Relaxed structures: Cmcm SrSn(001) on I4/mcm RbN3(100)

3 cells of SrSn(001) on 2 of RbN3(100), with [3-10] along [011]; the film is strained by +3.7% and −3.3% in the plane and +0.5% along its normal. The learned potential PET-MAD placed the film on the substrate, for up to three pairs of terminations. DFT then relaxed up to 6 Å on each side of the interface, with the rest of the substrate held and the rest of the film rigid, and the same atoms of each slab alone.

The interface (72 N, 24 Rb, 18 Sn and 18 Sr atoms), relaxed in r2SCAN+rVV10:
132
Lattice="6.255 7.3573 0 -6.255 7.3573 0 0 0 44.8" pbc="T T F"
N -0.958 3.659 6.747
N -5.301 7.335 6.735
N 0.954 7.335 6.735
N -0.958 11.016 6.747
N -0.036 3.665 7.463
Rb -3.12 5.509 7.472
Rb 3.135 5.509 7.472
N -6.213 7.346 7.463
N 0.042 7.347 7.463
Rb -3.133 9.183 7.469
Rb 3.122 9.183 7.469
N -0.036 11.022 7.463
N 0.895 3.672 8.195
N -0.882 7.358 8.204
N 5.373 7.358 8.204
N 0.895 11.03 8.195
N -2.313 3.668 9.755
N -3.943 7.345 9.756
N 2.312 7.345 9.756
N -2.313 11.026 9.755
Rb 0 1.836 10.549
Rb -0.002 5.514 10.546
Rb 0 9.193 10.549
Rb -0.002 12.872 10.546
N 3.116 3.674 10.592
N -3.116 7.35 10.592
N 3.139 7.35 10.592
N 3.116 11.031 10.592
N 2.291 3.679 11.428
N -2.291 7.357 11.428
N 3.964 7.357 11.428
N 2.291 11.036 11.428
N -0.836 3.679 12.883
N -5.419 7.357 12.883
N 0.836 7.357 12.883
N -0.836 11.036 12.883
N 0 0 13.719
N 0 3.679 13.719
Rb -3.127 5.518 13.719
Rb 3.127 5.518 13.719
N 0 7.357 13.719
Rb -3.127 9.197 13.719
Rb 3.127 9.197 13.719
N 0 11.036 13.719
N 0.836 3.679 14.556
N -0.836 7.357 14.556
N 5.419 7.357 14.556
N 0.836 11.036 14.556
N -2.291 3.679 16.01
N -3.964 7.357 16.01
N 2.291 7.357 16.01
N -2.291 11.036 16.01
Rb 0 1.839 16.847
N -3.127 3.679 16.847
N 3.127 3.679 16.847
Rb 0 5.518 16.847
N -3.127 7.357 16.847
N 3.127 7.357 16.847
Rb 0 9.197 16.847
Rb 0 12.875 16.847
N 2.291 3.679 17.683
N -2.291 7.357 17.683
N 3.964 7.357 17.683
N 2.291 11.036 17.683
N -0.814 3.679 19.167
N -5.416 7.356 19.169
N 0.783 7.356 19.162
N -0.815 11.033 19.168
Rb 3.088 5.499 19.927
Rb 3.089 9.21 19.926
N 0.011 3.649 20.006
Rb -3.092 5.549 20.043
N -0.005 7.355 20.037
N 6.23 7.352 19.968
Rb -3.092 9.158 20.043
N 0.01 11.058 20.007
N 0.835 3.617 20.847
N 5.365 7.349 20.768
N 0.834 11.084 20.848
N -0.79 7.352 20.914
N 2.115 7.357 22.104
N -2.241 3.619 22.229
N -2.248 11.088 22.232
N -3.868 7.346 22.434
N -3.046 3.865 23.048
N 2.91 7.347 22.97
Rb -0.109 1.735 23.081
N -3.048 10.825 23.051
Rb -0.107 12.959 23.086
Rb 0.13 5.344 23.276
Rb 0.118 9.35 23.279
N -3.836 7.341 23.611
N 3.703 7.337 23.839
N 2.406 3.206 23.872
N 2.402 11.469 23.869
N -3.841 7.335 24.791
Sr -3.211 5.04 26.26
Sr -3.212 9.626 26.261
Sn -0.359 7.335 26.449
Sr 3.311 7.332 26.389
Sn -0.578 2.559 26.509
Sn -0.578 12.106 26.509
Sr 0.373 4.891 28.737
Sr -5.944 7.334 28.685
Sn -2.225 7.331 28.689
Sr 0.373 9.777 28.738
Sn 3.947 4.839 28.776
Sn 3.947 9.823 28.776
Sr -3.078 4.886 31.047
Sr 3.182 7.326 31.039
Sr -3.078 9.766 31.047
Sn -0.475 2.433 31.062
Sn -0.481 7.339 31.053
Sn -0.474 12.245 31.062
Sr 0.31 4.902 33.358
Sn 3.908 4.856 33.356
Sn -2.348 7.308 33.356
Sr -5.945 7.354 33.358
Sr 0.31 9.806 33.358
Sn 3.908 9.76 33.356
Sn -0.517 2.44 35.665
Sr -3.137 4.876 35.684
Sn -0.517 7.345 35.665
Sr 3.118 7.329 35.684
Sr -3.137 9.781 35.684
Sn -0.517 12.25 35.665
Sr 0.281 4.89 37.971
Sn 3.997 4.878 38.016
Sr -5.974 7.342 37.971
Sn -2.258 7.33 38.016
Sr 0.281 9.794 37.971
Sn 3.997 9.783 38.016

The strained slab of Cmcm SrSn(001) alone (18 Sn and 18 Sr atoms), relaxed in r2SCAN+rVV10:
36
Lattice="6.255 7.3573 0 -6.255 7.3573 0 0 0 25.6" pbc="T T F"
Sn -0.609 2.415 6.983
Sr -3.09 4.869 6.959
Sn -0.611 7.319 6.982
Sr 3.166 7.318 6.959
Sr -3.091 9.771 6.959
Sn -0.61 12.225 6.982
Sr 0.29 4.869 9.289
Sn 3.923 4.866 9.327
Sr -5.965 7.32 9.289
Sn -2.332 7.318 9.328
Sr 0.291 9.773 9.289
Sn 3.922 9.77 9.327
Sn -0.527 2.42 11.637
Sr -3.128 4.86 11.622
Sn -0.526 7.324 11.638
Sr 3.127 7.311 11.621
Sr -3.129 9.764 11.621
Sn -0.526 12.229 11.638
Sn 3.866 4.84 13.929
Sr 0.269 4.886 13.931
Sr -5.986 7.339 13.931
Sn -2.389 7.293 13.929
Sn 3.866 9.745 13.929
Sr 0.269 9.791 13.931
Sn -0.559 2.425 16.238
Sn -0.559 7.33 16.238
Sn -0.559 12.235 16.238
Sr -3.178 4.861 16.257
Sr 3.077 7.314 16.257
Sr -3.178 9.766 16.257
Sr 0.24 4.874 18.544
Sr -6.016 7.327 18.544
Sr 0.239 9.779 18.544
Sn 3.956 4.863 18.589
Sn -2.299 7.315 18.589
Sn 3.956 9.767 18.589
